Relaxed structures from a DFT study of Zr at the coincidence interface of Cu(111) with Ta-terminated trigonal Ta2N(0001)

They can include metastable forms and reference structures, such as a clean host or a free molecule. Learned potentials proposed many of the starting structures, and made any amorphous part.

A periodic cell (Cu90N18Ta36Zr), relaxed in r2SCAN with the first 31 atoms held:
145
Lattice="8.849 2.1896 0 -6.3207 6.5687 0 0 0 24.4581" pbc="T T T"
N 0.414 4.614 19.546
N 3.371 5.349 19.546
N 1.256 7.543 19.546
N -0.437 1.718 19.59
N 2.528 2.434 19.555
N 5.494 3.158 19.59
N -2.545 3.871 19.59
N -4.647 6.081 19.555
N -1.689 6.802 19.555
Ta 1.271 1.219 20.847
Ta 4.208 1.929 20.847
Ta -2.966 5.6 20.847
Ta 7.206 2.64 20.903
Ta -0.844 3.46 20.903
Ta 2.095 4.14 20.853
Ta 4.999 4.837 20.903
Ta 0.005 6.324 20.853
Ta 2.941 7.042 20.853
Cu 0.53 4.938 23.033
Cu 3.032 5.288 23.033
Cu -3.376 7.295 23.031
Cu 1.479 7.28 23.033
Cu 0.284 0.52 23.115
Cu 1.645 2.766 23.072
Cu 4.096 3.133 23.115
Cu -1.868 5.094 23.115
Cu -4.493 5.151 23.072
Cu -0.961 7.4 23.072
Cu -0.794 2.678 23.284
Cu 6.504 2.988 23.284
Cu 5.651 5.271 23.284
Cu 2.953 2.184 0.704
Cu 1.734 4.363 0.672
Cu 0.375 6.528 0.672
Cu -4.642 6.579 0.705
Cu -2.122 6.561 0.704
Cu 2.929 6.623 0.672
Cu 0.461 2.138 0.803
Cu 5.405 2.176 0.802
Cu 7.936 2.178 0.751
Cu -0.807 4.329 0.751
Cu -3.356 4.442 0.802
Cu 4.229 4.439 0.75
Cu 6.736 4.378 0.878
Cu 1.678 5.836 2.747
Cu -0.84 1.448 2.843
Cu 1.693 1.443 2.804
Cu 4.185 1.451 2.802
Cu 0.428 3.65 2.798
Cu 2.943 3.645 2.779
Cu 5.456 3.642 2.841
Cu -2.113 3.662 2.842
Cu -0.853 5.836 2.78
Cu 4.196 5.849 2.796
Cu -3.374 5.858 2.804
Cu 0.408 8.012 2.796
Cu 2.942 8.029 2.779
Cu 1.667 2.896 4.832
Cu -4.624 5.108 4.83
Cu 0.413 5.11 4.846
Cu 2.935 5.104 4.843
Cu -0.867 7.312 4.831
Cu 1.677 7.291 4.843
Cu 0.405 0.713 4.87
Cu 2.94 0.727 4.863
Cu -0.852 2.918 4.878
Cu 4.196 2.928 4.87
Cu 6.733 2.913 4.878
Cu -2.103 5.107 4.871
Cu 5.466 5.106 4.877
Cu 0.386 2.173 6.922
Cu 2.947 2.192 6.888
Cu 5.466 2.212 6.922
Cu 1.677 4.328 6.883
Cu -3.361 4.362 6.922
Cu 6.729 4.375 6.936
Cu -4.658 6.57 6.888
Cu -2.119 6.553 6.889
Cu 0.364 6.585 6.883
Cu 2.976 6.592 6.882
Cu 7.965 2.164 6.957
Cu -0.823 4.36 6.957
Cu 4.198 4.411 6.955
Cu 4.243 1.398 8.89
Cu 1.701 1.522 8.891
Cu -3.454 5.828 8.892
Cu -0.89 1.468 9.023
Cu -2.113 3.608 9.023
Cu 3.094 3.599 9.005
Cu 5.493 3.671 9.022
Cu -0.976 5.723 9.01
Cu 2.9 8.185 9.007
Cu 0.421 3.533 9.105
Zr 1.673 5.837 9.082
Cu 4.293 5.905 9.105
Cu 0.302 8.072 9.106
Cu 2.938 0.73 10.775
Cu 0.522 1.154 11.114
Cu 4.509 2.611 11.113
Cu 2.086 3.031 11.129
Cu -2.541 4.995 11.115
Cu -4.948 5.416 11.131
Cu -0.968 6.887 11.132
Cu 6.906 2.945 11.184
Cu -0.964 3.063 11.185
Cu 5.394 4.943 11.183
Cu 0.477 4.926 11.294
Cu 3.063 5.265 11.293
Cu 1.479 7.335 11.293
Ta 2.937 0.733 13.257
Ta 5.914 1.484 13.365
Ta 0.8 2.937 13.364
Ta 3.761 3.666 13.374
Ta 6.729 4.384 13.397
Ta -1.257 5.122 13.377
Ta 1.674 5.841 13.414
Ta 4.626 6.537 13.365
Ta 2.514 8.739 13.378
N 2.512 2.417 14.642
N -4.628 6.09 14.642
N -1.711 6.83 14.641
N -0.43 1.699 14.666
N 5.459 3.17 14.666
N -2.534 3.902 14.667
N 0.411 4.623 14.697
N 3.362 5.358 14.697
N 1.25 7.546 14.696
Ta 1.257 1.22 15.925
Ta 4.2 1.948 15.925
Ta 7.15 2.684 15.949
Ta -0.854 3.409 15.949
Ta 2.098 4.134 15.95
Ta 5.05 4.872 15.949
Ta -2.96 5.607 15.925
Ta -0.016 6.334 15.95
Ta 2.945 7.064 15.95
Ta 5.891 1.46 18.291
Ta 8.844 2.191 18.291
Ta 0.834 2.909 18.29
Ta 3.791 3.64 18.291
Ta 6.736 4.373 18.319
Ta -1.276 5.101 18.291
Ta 1.679 5.834 18.287
Ta 4.635 6.563 18.291
Ta -3.376 7.293 18.284

A periodic cell (Cu90N18Ta36Zr), relaxed in r2SCAN with the first 31 atoms held:
145
Lattice="8.849 2.1896 0 -6.3207 6.5687 0 0 0 24.4581" pbc="T T T"
N 0.414 4.614 19.546
N 3.371 5.349 19.546
N 1.256 7.543 19.546
N -0.437 1.718 19.59
N 2.528 2.434 19.555
N 5.494 3.158 19.59
N -2.545 3.871 19.59
N -4.647 6.081 19.555
N -1.689 6.802 19.555
Ta 1.271 1.219 20.847
Ta 4.208 1.929 20.847
Ta -2.966 5.6 20.847
Ta 7.206 2.64 20.903
Ta -0.844 3.46 20.903
Ta 2.095 4.14 20.853
Ta 4.999 4.837 20.903
Ta 0.005 6.324 20.853
Ta 2.941 7.042 20.853
Cu 0.53 4.938 23.033
Cu 3.032 5.288 23.033
Cu -3.376 7.295 23.031
Cu 1.479 7.28 23.033
Cu 0.284 0.52 23.115
Cu 1.645 2.766 23.072
Cu 4.096 3.133 23.115
Cu -1.868 5.094 23.115
Cu -4.493 5.151 23.072
Cu -0.961 7.4 23.072
Cu -0.794 2.678 23.284
Cu 6.504 2.988 23.284
Cu 5.651 5.271 23.284
Cu 2.952 2.18 0.713
Cu 7.931 2.167 0.745
Cu 1.731 4.36 0.674
Cu 0.37 6.52 0.672
Cu -4.643 6.579 0.706
Cu -2.131 6.556 0.709
Cu 2.923 6.616 0.677
Cu 0.456 2.135 0.795
Cu 5.4 2.169 0.798
Cu -0.813 4.322 0.75
Cu -3.364 4.438 0.801
Cu 4.223 4.434 0.754
Cu 6.729 4.372 0.876
Cu -0.849 1.429 2.823
Cu 4.186 1.437 2.811
Cu 1.68 1.453 2.804
Cu 0.419 3.644 2.797
Cu 2.935 3.64 2.791
Cu 5.446 3.628 2.837
Cu -2.127 3.651 2.833
Cu -3.394 5.846 2.812
Cu -0.862 5.823 2.777
Cu 1.671 5.827 2.756
Cu 4.184 5.838 2.806
Cu 0.403 7.997 2.796
Cu 2.941 8.023 2.773
Cu 2.909 0.73 4.839
Cu -0.87 2.887 4.837
Cu -2.129 5.096 4.85
Cu -0.858 7.281 4.847
Cu 1.689 7.282 4.839
Cu 0.397 0.712 4.855
Cu 1.649 2.922 4.865
Cu 4.184 2.908 4.871
Cu 6.721 2.889 4.864
Cu -4.657 5.082 4.862
Cu 0.405 5.101 4.853
Cu 2.92 5.094 4.883
Cu 5.45 5.082 4.869
Cu 0.374 2.172 6.913
Cu 2.902 2.212 6.882
Cu 5.465 2.166 6.914
Cu 7.974 2.173 6.929
Cu -3.382 4.334 6.909
Cu -0.868 4.31 6.877
Cu 6.711 4.335 6.919
Cu -4.69 6.549 6.873
Cu -2.16 6.561 6.853
Cu 0.432 6.567 6.903
Cu 1.641 4.379 6.992
Cu 4.194 4.374 6.955
Cu 2.942 6.554 6.976
Cu 1.672 1.426 8.877
Cu 4.148 1.494 8.864
Cu -3.543 5.747 8.868
Cu -0.866 1.481 9.014
Cu -2.194 3.506 9.001
Cu 5.453 3.593 9.023
Cu 2.999 3.687 9.028
Cu 0.362 8.077 9.05
Cu 2.818 8.079 9.022
Cu 0.52 3.516 9.097
Zr -0.885 5.743 9.1
Cu 1.75 5.846 9.094
Cu 4.216 5.841 9.101
Cu -3.38 7.201 10.739
Cu 0.516 1.147 11.099
Cu 4.549 2.515 11.124
Cu -0.98 3.069 11.144
Cu 2.148 2.926 11.154
Cu 6.934 2.917 11.19
Cu -2.634 4.9 11.157
Cu 5.349 4.857 11.185
Cu 3.012 5.237 11.218
Cu -5.019 5.394 11.159
Cu 1.398 7.245 11.193
Cu 0.577 4.852 11.263
Cu -1.056 6.796 11.401
Ta 3.758 3.671 13.343
Ta -3.356 7.299 13.253
Ta 2.514 8.726 13.345
Ta 5.927 1.511 13.441
Ta -2.114 2.199 13.39
Ta 0.809 2.926 13.36
Ta -1.24 5.097 13.362
Ta 1.677 5.843 13.415
Ta 4.616 6.528 13.378
N 2.521 2.415 14.634
N -4.625 6.091 14.628
N -0.425 1.691 14.659
N 5.446 3.192 14.675
N -2.531 3.904 14.668
N 0.416 4.615 14.695
N 3.358 5.344 14.692
N -1.708 6.812 14.657
N 1.271 7.546 14.701
Ta 1.26 1.214 15.918
Ta 4.198 1.949 15.933
Ta 7.156 2.683 15.948
Ta -0.852 3.406 15.949
Ta 2.101 4.131 15.947
Ta 5.049 4.867 15.949
Ta -2.959 5.605 15.93
Ta -0.012 6.329 15.948
Ta 2.946 7.064 15.945
Ta 5.891 1.459 18.287
Ta 8.844 2.192 18.294
Ta 0.834 2.909 18.288
Ta 3.792 3.64 18.297
Ta 6.736 4.373 18.317
Ta -1.275 5.101 18.294
Ta 1.68 5.833 18.283
Ta 4.634 6.563 18.291
Ta -3.377 7.294 18.283

A periodic cell (Cu90N18Ta36Zr), relaxed in r2SCAN with the first 31 atoms held:
145
Lattice="8.849 2.1896 0 -6.3207 6.5687 0 0 0 24.4581" pbc="T T T"
N 0.414 4.614 19.546
N 3.371 5.349 19.546
N 1.256 7.543 19.546
N -0.437 1.718 19.59
N 2.528 2.434 19.555
N 5.494 3.158 19.59
N -2.545 3.871 19.59
N -4.647 6.081 19.555
N -1.689 6.802 19.555
Ta 1.271 1.219 20.847
Ta 4.208 1.929 20.847
Ta -2.966 5.6 20.847
Ta 7.206 2.64 20.903
Ta -0.844 3.46 20.903
Ta 2.095 4.14 20.853
Ta 4.999 4.837 20.903
Ta 0.005 6.324 20.853
Ta 2.941 7.042 20.853
Cu 0.53 4.938 23.033
Cu 3.032 5.288 23.033
Cu -3.376 7.295 23.031
Cu 1.479 7.28 23.033
Cu 0.284 0.52 23.115
Cu 1.645 2.766 23.072
Cu 4.096 3.133 23.115
Cu -1.868 5.094 23.115
Cu -4.493 5.151 23.072
Cu -0.961 7.4 23.072
Cu -0.794 2.678 23.284
Cu 6.504 2.988 23.284
Cu 5.651 5.271 23.284
Cu 2.959 2.182 0.71
Cu 1.738 4.364 0.672
Cu 0.377 6.528 0.674
Cu -4.642 6.583 0.703
Cu -2.121 6.562 0.714
Cu 2.928 6.619 0.668
Cu 0.463 2.137 0.798
Cu 5.409 2.174 0.805
Cu 7.936 2.177 0.756
Cu -0.804 4.33 0.75
Cu -3.349 4.447 0.793
Cu 4.232 4.438 0.752
Cu 6.738 4.379 0.875
Cu -0.838 1.449 2.834
Cu 4.2 1.446 2.822
Cu 1.696 1.453 2.808
Cu 2.952 3.645 2.779
Cu 5.462 3.639 2.841
Cu -2.112 3.666 2.833
Cu 0.432 3.653 2.792
Cu -0.851 5.838 2.782
Cu 1.681 5.835 2.753
Cu -3.392 5.861 2.802
Cu 4.207 5.852 2.785
Cu 0.413 8.007 2.811
Cu 2.941 8.018 2.771
Cu 0.409 0.695 4.832
Cu 1.676 2.922 4.841
Cu -2.13 5.126 4.836
Cu 0.415 5.116 4.85
Cu 2.96 5.111 4.83
Cu 2.938 0.735 4.866
Cu -0.853 2.922 4.853
Cu 4.21 2.921 4.874
Cu 6.743 2.91 4.877
Cu -4.648 5.091 4.853
Cu 5.477 5.101 4.872
Cu -0.841 7.294 4.878
Cu 1.681 7.276 4.876
Cu 0.395 2.146 6.851
Cu -2.101 2.189 6.944
Cu 2.938 2.221 6.9
Cu 5.487 2.196 6.928
Cu 7.971 2.158 6.94
Cu -3.386 4.36 6.904
Cu -0.884 4.387 6.878
Cu 1.723 4.402 6.879
Cu 4.233 4.394 6.949
Cu -4.668 6.539 6.873
Cu -2.127 6.572 6.897
Cu 0.41 6.541 6.995
Cu 2.946 6.561 6.967
Cu 1.73 1.404 8.856
Cu 4.223 1.479 8.896
Cu -3.431 5.779 8.888
Cu -0.89 1.392 9.012
Cu -2.212 3.598 9.025
Cu 5.526 3.631 9.032
Cu 3.103 3.699 9.042
Cu -0.972 5.821 9.008
Cu 2.883 8.098 9.013
Zr 0.458 3.634 9.086
Cu 1.698 5.934 9.101
Cu 4.182 5.895 9.086
Cu 0.334 7.989 9.107
Cu -3.365 7.282 10.764
Cu 0.528 1.168 11.089
Cu 4.542 2.623 11.121
Cu -2.515 5 11.102
Cu -4.918 5.417 11.133
Cu -0.984 6.917 11.149
Cu 6.927 2.948 11.202
Cu 2.151 2.971 11.199
Cu 5.364 4.962 11.19
Cu 2.994 5.25 11.209
Cu 1.513 7.315 11.225
Cu -0.998 3.087 11.271
Cu 0.474 5.022 11.298
Ta 2.934 0.74 13.261
Ta 5.92 1.482 13.364
Ta 0.8 2.946 13.351
Ta 3.761 3.674 13.369
Ta 6.708 4.369 13.446
Ta -1.248 5.121 13.367
Ta 1.692 5.853 13.439
Ta 4.627 6.545 13.354
Ta 2.514 8.731 13.353
N 2.512 2.421 14.641
N -4.629 6.095 14.637
N -1.712 6.827 14.638
N -0.419 1.695 14.657
N 5.442 3.153 14.678
N -2.536 3.913 14.668
N 0.412 4.621 14.696
N 3.373 5.359 14.7
N 1.252 7.554 14.696
Ta 1.256 1.22 15.927
Ta 4.202 1.948 15.929
Ta 7.153 2.682 15.948
Ta -0.852 3.41 15.946
Ta 2.097 4.132 15.949
Ta -2.959 5.605 15.926
Ta -0.016 6.331 15.946
Ta 2.945 7.068 15.947
Ta 5.047 4.873 15.951
Ta 5.891 1.46 18.294
Ta 8.844 2.19 18.293
Ta 0.834 2.911 18.293
Ta 3.791 3.641 18.294
Ta 6.737 4.373 18.312
Ta -1.276 5.101 18.292
Ta 1.677 5.834 18.281
Ta 4.634 6.562 18.295
Ta -3.378 7.293 18.283

A periodic cell (Cu90N18Ta36Zr), relaxed in r2SCAN with the first 31 atoms held:
145
Lattice="8.849 2.1896 0 -6.3207 6.5687 0 0 0 24.4581" pbc="T T T"
N 0.414 4.614 19.546
N 3.371 5.349 19.546
N 1.256 7.543 19.546
N -0.437 1.718 19.59
N 2.528 2.434 19.555
N 5.494 3.158 19.59
N -2.545 3.871 19.59
N -4.647 6.081 19.555
N -1.689 6.802 19.555
Ta 1.271 1.219 20.847
Ta 4.208 1.929 20.847
Ta -2.966 5.6 20.847
Ta 7.206 2.64 20.903
Ta -0.844 3.46 20.903
Ta 2.095 4.14 20.853
Ta 4.999 4.837 20.903
Ta 0.005 6.324 20.853
Ta 2.941 7.042 20.853
Cu 0.53 4.938 23.033
Cu 3.032 5.288 23.033
Cu -3.376 7.295 23.031
Cu 1.479 7.28 23.033
Cu 0.284 0.52 23.115
Cu 1.645 2.766 23.072
Cu 4.096 3.133 23.115
Cu -1.868 5.094 23.115
Cu -4.493 5.151 23.072
Cu -0.961 7.4 23.072
Cu -0.794 2.678 23.284
Cu 6.504 2.988 23.284
Cu 5.651 5.271 23.284
Cu 2.951 2.181 0.71
Cu -0.811 4.323 0.745
Cu 1.734 4.366 0.666
Cu 4.226 4.44 0.749
Cu 0.367 6.528 0.666
Cu -4.646 6.581 0.715
Cu -2.132 6.56 0.71
Cu 2.924 6.624 0.674
Cu 0.459 2.136 0.803
Cu 5.4 2.171 0.798
Cu 7.933 2.176 0.751
Cu -3.361 4.443 0.799
Cu 6.734 4.377 0.873
Cu 1.663 5.843 2.74
Cu -0.841 1.446 2.834
Cu 4.183 1.44 2.809
Cu 1.687 1.453 2.822
Cu 2.939 3.647 2.774
Cu 5.45 3.637 2.826
Cu -2.122 3.66 2.83
Cu 0.434 3.658 2.787
Cu -0.864 5.824 2.766
Cu -3.394 5.852 2.82
Cu 4.185 5.851 2.797
Cu 0.403 8.007 2.797
Cu 2.934 8.028 2.791
Cu -0.838 2.928 4.831
Cu 4.185 2.916 4.843
Cu 2.901 5.121 4.825
Cu 5.452 5.102 4.847
Cu -0.861 7.269 4.826
Cu 0.402 0.72 4.877
Cu 1.67 2.926 4.861
Cu 6.73 2.909 4.853
Cu -4.664 5.097 4.874
Cu -2.128 5.096 4.863
Cu 0.402 5.117 4.851
Cu -3.393 7.291 4.877
Cu 1.666 7.295 4.873
Cu 5.456 2.149 6.848
Cu -2.089 2.21 6.859
Cu 0.407 2.197 6.908
Cu 2.946 2.209 6.905
Cu -3.397 4.338 6.923
Cu -0.842 4.365 6.92
Cu 1.647 4.397 6.935
Cu 4.15 4.416 6.864
Cu -2.127 6.527 6.888
Cu -4.681 6.562 6.914
Cu 7.949 2.195 6.965
Cu 0.396 6.559 6.953
Cu 2.91 6.583 6.972
Cu 4.221 1.347 8.898
Cu 1.696 1.497 8.905
Cu -3.447 5.798 8.895
Cu -0.783 1.509 9.015
Cu -2.105 3.718 8.997
Cu 2.889 3.673 8.969
Cu -0.845 5.769 9.004
Cu 2.86 8.112 9.043
Cu 0.412 3.624 9.066
Zr 5.467 3.651 9.058
Cu 1.672 5.812 9.084
Cu 4.142 5.947 9.097
Cu 0.41 7.932 9.078
Cu -3.397 7.254 10.782
Cu 0.519 1.12 11.127
Cu 2.086 2.974 11.13
Cu -2.513 4.984 11.103
Cu -0.966 6.88 11.143
Cu 4.473 2.532 11.227
Cu 6.924 2.893 11.227
Cu -0.973 3.034 11.157
Cu 0.492 4.928 11.201
Cu 3.01 5.222 11.194
Cu -4.922 5.386 11.162
Cu 1.512 7.271 11.21
Cu 5.367 4.987 11.311
Ta 2.934 0.73 13.275
Ta 0.802 2.941 13.349
Ta -1.239 5.117 13.348
Ta 5.916 1.47 13.38
Ta 3.746 3.684 13.373
Ta 6.742 4.373 13.417
Ta 1.669 5.835 13.398
Ta 4.622 6.552 13.409
Ta 2.516 8.718 13.378
N 2.513 2.421 14.64
N -1.709 6.822 14.643
N -0.416 1.695 14.665
N 5.451 3.167 14.665
N -2.52 3.91 14.668
N 0.409 4.62 14.691
N 3.353 5.361 14.699
N -4.626 6.1 14.658
N 1.253 7.54 14.696
Ta 1.259 1.22 15.928
Ta 4.203 1.953 15.927
Ta 7.151 2.683 15.948
Ta 2.098 4.135 15.948
Ta 5.051 4.87 15.947
Ta -2.954 5.608 15.933
Ta -0.014 6.331 15.947
Ta -0.853 3.41 15.952
Ta 2.945 7.065 15.951
Ta 5.892 1.461 18.29
Ta 8.844 2.192 18.293
Ta 0.835 2.912 18.293
Ta 3.791 3.64 18.293
Ta 6.735 4.374 18.316
Ta -1.276 5.101 18.296
Ta 1.679 5.835 18.287
Ta 4.634 6.563 18.291
Ta -3.376 7.293 18.286

A periodic cell (Cu90N18Ta36Zr), relaxed in r2SCAN with the first 31 atoms held:
145
Lattice="8.849 2.1896 0 -6.3207 6.5687 0 0 0 24.4581" pbc="T T T"
N 0.414 4.614 19.546
N 3.371 5.349 19.546
N 1.256 7.543 19.546
N -0.437 1.718 19.59
N 2.528 2.434 19.555
N 5.494 3.158 19.59
N -2.545 3.871 19.59
N -4.647 6.081 19.555
N -1.689 6.802 19.555
Ta 1.271 1.219 20.847
Ta 4.208 1.929 20.847
Ta -2.966 5.6 20.847
Ta 7.206 2.64 20.903
Ta -0.844 3.46 20.903
Ta 2.095 4.14 20.853
Ta 4.999 4.837 20.903
Ta 0.005 6.324 20.853
Ta 2.941 7.042 20.853
Cu 0.53 4.938 23.033
Cu 3.032 5.288 23.033
Cu -3.376 7.295 23.031
Cu 1.479 7.28 23.033
Cu 0.284 0.52 23.115
Cu 1.645 2.766 23.072
Cu 4.096 3.133 23.115
Cu -1.868 5.094 23.115
Cu -4.493 5.151 23.072
Cu -0.961 7.4 23.072
Cu -0.794 2.678 23.284
Cu 6.504 2.988 23.284
Cu 5.651 5.271 23.284
Cu 2.95 2.18 0.708
Cu -0.813 4.326 0.748
Cu 1.731 4.365 0.668
Cu 4.225 4.438 0.746
Cu 0.37 6.523 0.671
Cu -4.65 6.579 0.712
Cu -2.134 6.558 0.703
Cu 2.92 6.621 0.673
Cu 0.457 2.136 0.798
Cu 5.399 2.168 0.795
Cu 7.931 2.174 0.751
Cu -3.365 4.441 0.795
Cu 6.732 4.371 0.868
Cu -0.847 1.445 2.832
Cu 4.183 1.436 2.805
Cu 1.683 1.452 2.809
Cu 2.935 3.645 2.772
Cu 5.447 3.632 2.82
Cu -2.126 3.652 2.817
Cu 0.425 3.654 2.786
Cu -3.4 5.848 2.809
Cu -0.869 5.831 2.77
Cu 1.666 5.836 2.755
Cu 4.18 5.846 2.792
Cu 0.4 8.002 2.797
Cu 2.927 8.025 2.786
Cu -0.856 2.925 4.84
Cu 1.655 2.926 4.844
Cu 4.184 2.909 4.838
Cu -2.132 5.082 4.834
Cu 0.389 5.118 4.848
Cu 5.447 5.089 4.838
Cu -3.404 7.284 4.85
Cu 0.394 0.716 4.862
Cu 6.726 2.903 4.851
Cu -4.671 5.09 4.861
Cu 2.912 5.105 4.852
Cu -0.861 7.284 4.851
Cu 1.662 7.283 4.877
Cu 2.912 2.196 6.85
Cu -2.137 6.497 6.832
Cu -2.107 2.192 6.863
Cu 0.379 2.192 6.896
Cu 5.462 2.185 6.879
Cu 7.955 2.179 6.947
Cu -3.406 4.321 6.888
Cu -0.864 4.361 6.93
Cu 1.633 4.397 6.917
Cu 4.181 4.384 6.889
Cu -4.692 6.551 6.892
Cu 0.384 6.564 6.981
Cu 2.911 6.558 6.981
Cu 4.172 1.341 8.762
Cu -3.462 5.746 8.843
Cu 1.651 1.499 8.872
Cu 2.955 3.68 8.907
Cu 5.515 3.695 8.866
Cu -0.872 1.479 8.995
Cu -2.135 3.624 8.994
Cu 0.413 3.632 9.023
Cu -0.903 5.749 9.02
Cu 2.834 8.075 9.017
Cu 1.645 5.838 9.09
Cu 4.18 5.836 9.076
Cu 0.302 8.016 9.098
Cu -3.464 7.154 10.723
Zr 4.421 2.649 10.992
Cu 1.857 2.956 11.023
Cu 0.521 1.014 11.088
Cu -2.49 5.004 11.088
Cu -4.963 5.268 11.108
Cu -0.908 3.039 11.161
Cu 6.993 2.951 11.182
Cu 0.493 4.951 11.204
Cu 2.993 5.149 11.209
Cu 5.438 5.051 11.162
Cu -0.967 6.833 11.188
Cu 1.475 7.279 11.208
Ta 2.951 0.734 13.244
Ta 0.798 2.918 13.35
Ta 5.929 1.49 13.395
Ta 6.715 4.362 13.393
Ta -1.242 5.101 13.362
Ta 1.677 5.843 13.416
Ta 4.636 6.534 13.354
Ta 2.514 8.709 13.365
Ta 3.744 3.691 13.458
N 2.503 2.393 14.645
N -4.624 6.084 14.633
N -1.708 6.818 14.631
N -0.423 1.688 14.659
N 5.464 3.164 14.697
N -2.53 3.901 14.666
N 0.415 4.613 14.685
N 3.367 5.414 14.718
N 1.273 7.544 14.706
Ta 1.263 1.22 15.928
Ta 4.204 1.94 15.932
Ta -0.849 3.41 15.941
Ta 2.102 4.135 15.939
Ta -2.955 5.608 15.924
Ta -0.01 6.331 15.941
Ta 7.162 2.687 15.96
Ta 5.054 4.878 15.959
Ta 2.948 7.071 15.966
Ta 5.891 1.458 18.293
Ta 8.843 2.193 18.301
Ta 0.836 2.911 18.288
Ta 3.792 3.64 18.29
Ta 6.737 4.374 18.318
Ta -1.275 5.1 18.29
Ta 1.679 5.833 18.282
Ta 4.636 6.563 18.298
Ta -3.377 7.291 18.284

A periodic cell (Cu90N18Ta36Zr), relaxed in r2SCAN with the first 31 atoms held:
145
Lattice="8.849 2.1896 0 -6.3207 6.5687 0 0 0 24.4581" pbc="T T T"
N 0.414 4.614 19.546
N 3.371 5.349 19.546
N 1.256 7.543 19.546
N -0.437 1.718 19.59
N 2.528 2.434 19.555
N 5.494 3.158 19.59
N -2.545 3.871 19.59
N -4.647 6.081 19.555
N -1.689 6.802 19.555
Ta 1.271 1.219 20.847
Ta 4.208 1.929 20.847
Ta -2.966 5.6 20.847
Ta 7.206 2.64 20.903
Ta -0.844 3.46 20.903
Ta 2.095 4.14 20.853
Ta 4.999 4.837 20.903
Ta 0.005 6.324 20.853
Ta 2.941 7.042 20.853
Cu 0.53 4.938 23.033
Cu 3.032 5.288 23.033
Cu -3.376 7.295 23.031
Cu 1.479 7.28 23.033
Cu 0.284 0.52 23.115
Cu 1.645 2.766 23.072
Cu 4.096 3.133 23.115
Cu -1.868 5.094 23.115
Cu -4.493 5.151 23.072
Cu -0.961 7.4 23.072
Cu -0.794 2.678 23.284
Cu 6.504 2.988 23.284
Cu 5.651 5.271 23.284
Cu 2.953 2.181 0.706
Cu 7.932 2.176 0.749
Cu -0.811 4.328 0.746
Cu 1.732 4.365 0.668
Cu 4.228 4.444 0.745
Cu 0.368 6.527 0.666
Cu -4.643 6.581 0.71
Cu -2.13 6.559 0.709
Cu 2.925 6.623 0.669
Cu 0.461 2.134 0.793
Cu 5.4 2.175 0.795
Cu -3.361 4.444 0.799
Cu 6.734 4.378 0.87
Cu 1.667 5.838 2.737
Cu -0.841 1.45 2.824
Cu 4.188 1.445 2.805
Cu 1.692 1.453 2.808
Cu 0.424 3.647 2.783
Cu 5.451 3.643 2.822
Cu -2.121 3.664 2.827
Cu 2.944 3.652 2.763
Cu -0.862 5.833 2.777
Cu -3.392 5.853 2.818
Cu 4.185 5.853 2.797
Cu 0.402 8.006 2.79
Cu 2.935 8.028 2.775
Cu 0.411 0.719 4.844
Cu -0.861 2.922 4.846
Cu 1.679 2.932 4.829
Cu 4.192 2.925 4.841
Cu 6.731 2.913 4.838
Cu 0.401 5.097 4.836
Cu 2.909 5.115 4.84
Cu 5.451 5.11 4.848
Cu -0.86 7.29 4.845
Cu 1.669 7.285 4.845
Cu 2.934 0.725 4.866
Cu -4.662 5.1 4.866
Cu -2.124 5.104 4.867
Cu 0.42 2.211 6.84
Cu 2.946 2.208 6.878
Cu 5.465 2.198 6.864
Cu 7.978 2.184 6.89
Cu -3.401 4.359 6.92
Cu -0.866 4.351 6.943
Cu 1.658 4.381 6.944
Cu 4.168 4.415 6.88
Cu 6.709 4.387 6.878
Cu -2.12 6.545 6.9
Cu 0.39 6.52 6.891
Cu -4.673 6.566 6.901
Cu 2.914 6.576 6.967
Cu -0.822 1.546 8.845
Cu 4.238 1.449 8.874
Cu 1.673 1.52 8.865
Cu 5.42 3.677 8.894
Cu -3.441 5.816 8.893
Cu 0.357 7.934 8.887
Cu -2.16 3.61 9.036
Cu 0.425 3.644 9.044
Cu 2.981 3.691 8.963
Cu -0.903 5.75 9.014
Cu 2.839 8.112 9.033
Cu 1.656 5.825 9.056
Cu 4.178 5.899 9.06
Cu 2.928 0.74 10.753
Cu 4.253 2.724 11.021
Zr 6.842 2.889 11.015
Cu 0.574 1.096 11.089
Cu 1.891 3.059 11.053
Cu -2.459 5.062 11.098
Cu -4.878 5.37 11.132
Cu -0.986 7.03 11.104
Cu -0.899 3.118 11.197
Cu 0.431 5.056 11.19
Cu 5.36 5.082 11.173
Cu 3.017 5.176 11.189
Cu 1.598 7.189 11.169
Ta -3.377 7.281 13.262
Ta 5.891 1.462 13.4
Ta 0.805 2.921 13.355
Ta 3.781 3.664 13.352
Ta -1.246 5.121 13.372
Ta 1.686 5.822 13.404
Ta 4.632 6.543 13.386
Ta 2.526 8.714 13.362
Ta -2.123 2.214 13.459
N 2.521 2.415 14.635
N -0.412 1.676 14.658
N 5.452 3.158 14.684
N -2.538 3.943 14.691
N 0.418 4.612 14.689
N 3.366 5.349 14.692
N -4.619 6.093 14.653
N -1.725 6.811 14.663
N 1.259 7.535 14.683
Ta 1.259 1.218 15.931
Ta 4.197 1.949 15.939
Ta 7.159 2.675 15.946
Ta -0.853 3.403 15.942
Ta 2.099 4.131 15.944
Ta -2.958 5.607 15.944
Ta -0.009 6.327 15.947
Ta 2.945 7.059 15.95
Ta 5.048 4.87 15.955
Ta 5.893 1.458 18.291
Ta 8.845 2.191 18.294
Ta 0.834 2.911 18.292
Ta 3.792 3.641 18.296
Ta 6.737 4.374 18.312
Ta -1.275 5.099 18.293
Ta 1.679 5.834 18.284
Ta 4.634 6.562 18.295
Ta -3.377 7.295 18.292
